Relaxed structures: P6/mmm LaGa2(10-11) on R-3m AgScO2(01-12)

4 cells of LaGa2(10-11) on 5 of AgScO2(01-12), with [2-1-1-3] along [01-1-1]; the film is strained by +4.6% and −0.6% in the plane and −1.2% along its normal. The learned potential PET-MAD placed the film on the substrate, for up to three pairs of terminations. DFT then relaxed up to 6 Å on each side of the interface, with the rest of the substrate held and the rest of the film rigid, and the same atoms of each slab alone.

The interface (35 Ag, 40 Ga, 20 La, 70 O and 35 Sc atoms), relaxed in r2SCAN+rVV10:
200
Lattice="0 6.4604 0 -15.9969 0 0 0 0 44.8" pbc="T T F"
O -12.799 3.623 7
O -9.599 3.623 7
O -6.4 3.623 7
O -3.2 3.623 7
O -0.001 3.623 7
Ag -12.798 1.649 7.58
Ag -9.599 1.649 7.58
Ag -6.4 1.649 7.58
Ag -3.2 1.649 7.58
Ag -0.001 1.649 7.58
Sc -14.396 4.682 7.59
Sc -11.197 4.682 7.59
Sc -7.997 4.682 7.59
Sc -4.798 4.682 7.59
Sc -1.598 4.682 7.59
O -12.797 6.079 8.025
O -9.598 6.079 8.025
O -6.399 6.079 8.025
O -3.199 6.079 8.025
O 0 6.079 8.025
O -14.397 4.469 9.604
O -11.197 4.469 9.604
O -7.998 4.469 9.604
O -4.799 4.469 9.604
O -1.599 4.469 9.604
Sc -12.798 5.757 10.11
Sc -9.598 5.757 10.11
Sc -6.399 5.757 10.11
Sc -3.2 5.757 10.11
Sc 0 5.757 10.11
Ag -14.396 2.486 10.186
Ag -11.197 2.486 10.186
Ag -7.997 2.486 10.186
Ag -4.798 2.486 10.186
Ag -1.599 2.486 10.186
O -14.396 0.5 10.721
O -11.197 0.5 10.721
O -7.997 0.5 10.721
O -4.798 0.5 10.721
O -1.599 0.5 10.721
O -12.797 5.272 12.18
O -9.598 5.272 12.18
O -6.399 5.272 12.18
O -3.199 5.272 12.18
O 0 5.272 12.18
Sc -14.397 0.061 12.771
Sc -11.198 0.061 12.771
Sc -7.999 0.061 12.771
Sc -4.799 0.061 12.771
Sc -1.6 0.061 12.771
Ag -12.797 3.292 12.771
Ag -9.598 3.292 12.771
Ag -6.399 3.292 12.771
Ag -3.199 3.292 12.771
Ag 0 3.292 12.771
O -12.797 1.311 13.362
O -9.598 1.311 13.362
O -6.399 1.311 13.362
O -3.199 1.311 13.362
O 0 1.311 13.362
O -14.397 6.064 14.835
O -11.198 6.064 14.835
O -7.999 6.064 14.835
O -4.799 6.064 14.835
O -1.6 6.064 14.835
Sc -12.797 0.854 15.426
Sc -9.598 0.854 15.426
Sc -6.399 0.854 15.426
Sc -3.199 0.854 15.426
Sc 0 0.854 15.426
Ag -14.397 4.084 15.426
Ag -11.198 4.084 15.426
Ag -7.999 4.084 15.426
Ag -4.799 4.084 15.426
Ag -1.6 4.084 15.426
O -14.397 2.103 16.017
O -11.198 2.103 16.017
O -7.999 2.103 16.017
O -4.799 2.103 16.017
O -1.6 2.103 16.017
O -12.797 0.396 17.49
O -9.598 0.396 17.49
O -6.399 0.396 17.49
O -3.199 0.396 17.49
O 0 0.396 17.49
Sc -14.397 1.646 18.081
Sc -11.198 1.646 18.081
Sc -7.999 1.646 18.081
Sc -4.799 1.646 18.081
Sc -1.6 1.646 18.081
Ag -12.797 4.876 18.081
Ag -9.598 4.876 18.081
Ag -6.399 4.876 18.081
Ag -3.199 4.876 18.081
Ag 0 4.876 18.081
O -12.797 2.896 18.672
O -9.598 2.896 18.672
O -6.399 2.896 18.672
O -3.199 2.896 18.672
O 0 2.896 18.672
O -7.986 1.131 20.105
O -11.208 1.155 20.11
O -4.763 1.19 20.121
O -14.454 1.22 20.178
O -1.579 1.28 20.187
Sc -12.798 2.38 20.729
Sc -9.582 2.352 20.701
Sc -6.393 2.368 20.703
Sc -3.214 2.469 20.718
Ag -11.188 5.622 20.677
Ag -7.983 5.61 20.745
Ag -4.818 5.661 20.663
Sc -0.01 2.515 20.817
Ag -14.427 5.708 20.838
Ag -1.543 5.791 20.831
O -11.165 3.651 21.333
O -4.865 3.701 21.302
O -1.642 3.797 21.322
O -7.991 3.626 21.37
O -14.338 3.705 21.389
O -9.558 1.81 22.655
O -12.816 1.855 22.714
O -6.321 1.865 22.689
O -3.192 2.152 22.752
O -0.112 2.303 22.989
Sc -7.94 2.976 23.311
Sc -11.072 3.11 23.271
Sc -4.89 3.206 23.285
Sc -1.826 3.474 23.323
Sc -14.229 3.125 23.393
Ag -15.817 6.168 23.505
Ag -7.176 0.007 23.834
O -3.503 4.581 24.028
Ag -2.496 0.434 24.218
O -12.554 3.916 24.34
O -9.466 3.92 24.29
O -6.437 4.194 24.318
Ag -13.031 0.253 24.397
Ag -9.943 0.53 24.431
O -14.82 3.025 25.439
Ga -15.663 4.748 25.782
La -4.737 5.415 25.808
Ga -7.454 0.997 26.158
Ga -3.308 2.003 26.244
La -0.276 1.436 26.267
La -8.561 4.455 26.262
Ga -11.361 6.024 26.282
La -12.618 2.989 26.425
Ga -5.666 2.468 26.978
Ga -13.734 6.07 26.982
Ga -9.727 1.198 27.122
Ga -1.748 4.091 27.053
Ga -2.426 6.181 28.412
Ga -6.241 4.334 28.682
Ga -14.3 1.215 28.809
Ga -10.272 2.873 28.812
La -15.43 4.458 29.216
La -7.406 1.079 29.268
La -3.417 2.786 29.297
La -11.456 5.934 29.29
Ga -0.584 1.018 29.721
Ga -12.565 2.712 29.744
Ga -8.484 4.264 29.769
Ga -4.499 5.795 29.787
Ga -5.085 0.996 31.6
Ga -1.086 2.611 31.6
Ga -13.084 4.226 31.6
Ga -9.084 5.841 31.6
La -14.228 0.973 32.071
La -10.229 2.588 32.071
La -6.23 4.203 32.071
La -2.231 5.818 32.071
Ga -7.373 0.952 32.542
Ga -3.374 2.567 32.542
Ga -15.371 4.182 32.542
Ga -11.372 5.797 32.542
Ga -11.92 0.862 34.443
Ga -7.921 2.477 34.443
Ga -3.922 4.092 34.443
Ga -15.919 5.707 34.443
La -5.041 0.855 34.771
La -1.042 2.47 34.771
La -13.039 4.085 34.771
La -9.04 5.7 34.771
Ga -14.221 0.84 35.408
Ga -10.222 2.455 35.408
Ga -6.222 4.071 35.408
Ga -2.223 5.686 35.408
Ga -2.766 0.929 37.26
Ga -14.764 2.544 37.26
Ga -10.765 4.159 37.26
Ga -6.766 5.774 37.26
La -11.945 0.858 37.624
La -7.946 2.473 37.624
La -3.947 4.088 37.624
La -15.944 5.703 37.624
Ga -5.162 1.158 37.9
Ga -1.163 2.773 37.9
Ga -13.161 4.388 37.9
Ga -9.162 6.003 37.9

The strained slab of P6/mmm LaGa2(10-11) alone (40 Ga and 20 La atoms), relaxed in r2SCAN+rVV10:
60
Lattice="0 6.4604 0 -15.9969 0 0 0 0 25.6" pbc="T T F"
Ga -7.4 1.12 6.856
Ga -3.401 2.734 6.858
Ga -15.4 4.348 6.856
Ga -11.398 5.965 6.855
La -0.594 1.406 7.146
La -12.591 3.028 7.143
La -8.591 4.638 7.144
La -4.593 6.254 7.144
Ga -9.761 1.263 7.658
Ga -5.763 2.878 7.657
Ga -1.764 4.495 7.655
Ga -13.759 6.102 7.662
Ga -14.33 1.41 9.409
Ga -10.333 3.027 9.409
Ga -6.333 4.64 9.41
Ga -2.332 6.251 9.414
La -7.463 1.331 10.018
La -3.465 2.947 10.017
La -15.463 4.561 10.018
La -11.464 6.179 10.017
Ga -0.564 1.202 10.49
Ga -12.559 2.807 10.498
Ga -8.56 4.424 10.497
Ga -4.562 6.042 10.495
Ga -5.113 1.171 12.337
Ga -1.114 2.786 12.337
Ga -13.112 4.401 12.337
Ga -9.112 6.016 12.337
La -14.256 1.148 12.807
La -10.257 2.763 12.807
La -6.258 4.378 12.807
La -2.259 5.993 12.807
Ga -7.401 1.127 13.279
Ga -3.402 2.742 13.279
Ga -15.399 4.357 13.279
Ga -11.4 5.972 13.279
Ga -11.948 1.037 15.18
Ga -7.949 2.652 15.18
Ga -3.95 4.267 15.18
Ga -15.947 5.882 15.18
La -5.069 1.03 15.508
La -1.07 2.645 15.508
La -13.067 4.26 15.508
La -9.068 5.875 15.508
Ga -14.249 1.016 16.145
Ga -10.25 2.631 16.145
Ga -6.251 4.246 16.145
Ga -2.251 5.861 16.145
Ga -2.794 1.104 17.997
Ga -14.792 2.719 17.997
Ga -10.793 4.334 17.997
Ga -6.794 5.949 17.997
La -11.973 1.033 18.361
La -7.974 2.648 18.361
La -3.975 4.263 18.361
La -15.972 5.878 18.361
Ga -5.19 1.333 18.637
Ga -1.191 2.948 18.637
Ga -13.189 4.564 18.637
Ga -9.19 6.179 18.637
